Relaxed crystal structures

RbNa3Ag8 (R3m), relaxed in r2SCAN:
{"group": "R3m", "cell": {"a": 5.697, "c": 27.998}, "sites": [["Rb", "3a", 0, 0, 0], ["Na", "3a", 0, 0, 0.1283], ["Na", "3a", 0, 0, 0.4999], ["Na", "3a", 0, 0, 0.6195], ["Ag", "3a", 0, 0, 0.312], ["Ag", "3a", 0, 0, 0.8131], ["Ag", "9b", 0.1653, 0.8347, 0.3993], ["Ag", "9b", 0.1687, 0.8313, 0.8933]]}

Li4Ag4Au (I4/mmm), relaxed in r2SCAN:
{"group": "I4/mmm", "cell": {"a": 8.486, "c": 4}, "sites": [["Li", "8h", 0.338, 0.338, 0], ["Ag", "8i", 0.3298, 0, 0], ["Au", "2a", 0, 0, 0]]}

Li4Ag4Au (I4/mmm), relaxed in r2SCAN:
{"group": "I4/mmm", "cell": {"a": 3.23, "c": 26.922}, "sites": [["Au", "2a", 0, 0, 0], ["Li", "4e", 0, 0, 0.448], ["Li", "4e", 0, 0, 0.3344], ["Ag", "4e", 0, 0, 0.1095], ["Ag", "4e", 0, 0, 0.2187]]}

RbNa3Ag8 (P3m1), relaxed in r2SCAN:
{"group": "P3m1", "cell": {"a": 5.677, "c": 9.479}, "sites": [["Rb", "1b", "1/3", "2/3", 0.062], ["Na", "1b", "1/3", "2/3", 0.4491], ["Na", "1c", "2/3", "1/3", 0.5577], ["Na", "1c", "2/3", "1/3", 0.9168], ["Ag", "1a", 0, 0, -0.0048], ["Ag", "1a", 0, 0, 0.4972], ["Ag", "3d", 0.8319, 0.1681, 0.2574], ["Ag", "3d", 0.1671, 0.8329, 0.74]]}
